Relaxed point defects in AgI5Cs6 (P-3m1)

Each is one defect in a periodic cell, named by the atoms that it adds and removes. Nearby atoms may have rearranged, and its site needn't be the most stable one. Unless it was free, the lattice is the bulk crystal's, which may come from another functional.

One interstitial H atom (Ag4Cs24HI20, charge +1), loosely relaxed in r2SCAN+rVV10:
49
Lattice="12.7716 0 0 6.3858 11.0605 0 0 0 15.6484" pbc="T T T"
Ag 6.294 0.043 0.074
H 9.069 5.824 0.394
Cs 6.352 3.704 1.335
Cs 9.544 9.218 1.341
Cs 15.969 9.203 1.313
Cs 12.975 3.568 1.545
I 9.615 1.895 2.507
I 12.751 7.331 2.515
I 3.298 1.785 2.624
I 6.365 7.38 2.571
Cs 3.209 5.519 3.934
Cs 9.555 5.546 3.893
Cs 6.401 11.049 3.936
Cs 12.784 11.048 3.922
I 6.374 3.688 5.224
I 9.576 9.223 5.228
I 15.956 9.211 5.204
I 12.777 3.686 5.326
Cs 9.561 1.834 6.515
Cs 6.363 7.384 6.538
Cs 12.765 7.388 6.522
Cs 3.186 1.837 6.554
I 9.555 5.541 7.734
I 6.353 0.004 7.871
I 12.761 -0.001 7.866
I 15.948 5.528 7.864
Cs 6.339 3.697 9.118
Cs 12.725 3.701 9.099
Cs 9.535 9.231 9.124
Cs 15.937 9.216 9.104
I 6.278 7.43 10.444
I 9.569 1.852 10.474
I 12.745 7.35 10.488
I 3.102 1.883 10.573
Cs 9.383 5.619 11.477
Cs 6.342 -0.001 11.765
Cs 15.969 5.551 11.795
Cs 19.125 11.018 11.787
I 16.027 9.161 13.045
I 6.4 3.701 13.13
I 9.565 9.158 13.129
I 12.146 4.025 13.567
Cs 9.378 1.549 14.368
Cs 6.372 7.363 14.375
Cs 12.916 7.673 14.378
Cs 3.213 1.821 14.462
Ag 10.246 5.139 15.101
Ag 12.754 0.024 15.627
Ag 15.93 5.518 15.636

One interstitial H atom (Ag4Cs24HI20, charge -1), relaxed in r2SCAN+rVV10:
49
Lattice="12.7716 0 0 6.3858 11.0605 0 0 0 15.6484" pbc="T T T"
Cs 6.758 3.887 1.249
Cs 9.571 8.807 1.228
Cs 15.95 9.209 1.198
Cs 12.407 3.882 1.257
H 9.662 5.334 1.652
I 9.567 1.715 2.63
I 3.176 1.854 2.577
I 6.309 7.421 2.617
I 12.84 7.43 2.617
Cs 0.021 0.024 3.803
Cs 6.319 0.034 3.791
Cs 3.177 5.496 3.804
Cs 9.546 5.561 4.282
I 6.352 3.683 5.238
I 12.771 3.685 5.243
I 9.559 9.248 5.235
I 15.951 9.218 5.217
Cs 9.546 1.824 6.501
Cs 3.158 1.859 6.495
Cs 6.34 7.395 6.514
Cs 12.765 7.404 6.504
I 6.351 0.014 7.794
I 12.739 0.007 7.795
I 15.932 5.542 7.8
I 9.549 5.542 7.956
Cs 12.737 3.698 9.142
Cs 15.928 9.23 9.12
Cs 6.346 3.698 9.157
Cs 9.542 9.24 9.152
I 9.545 1.832 10.406
I 3.158 1.861 10.384
I 6.327 7.398 10.409
I 12.763 7.393 10.401
Cs 6.34 0.017 11.776
Cs 12.738 0.018 11.778
Cs 9.538 5.549 11.762
Cs 15.924 5.535 11.782
I 6.258 3.632 13.03
I 12.817 3.642 13.026
I 15.928 9.227 13.022
I 9.544 9.345 13.018
Cs 9.554 1.912 14.32
Cs 6.42 7.345 14.302
Cs 12.694 7.353 14.303
Cs 3.143 1.866 14.474
Ag 9.583 5.53 15.45
Ag 6.369 0 15.61
Ag 15.953 5.559 15.619
Ag 19.121 11.042 15.627
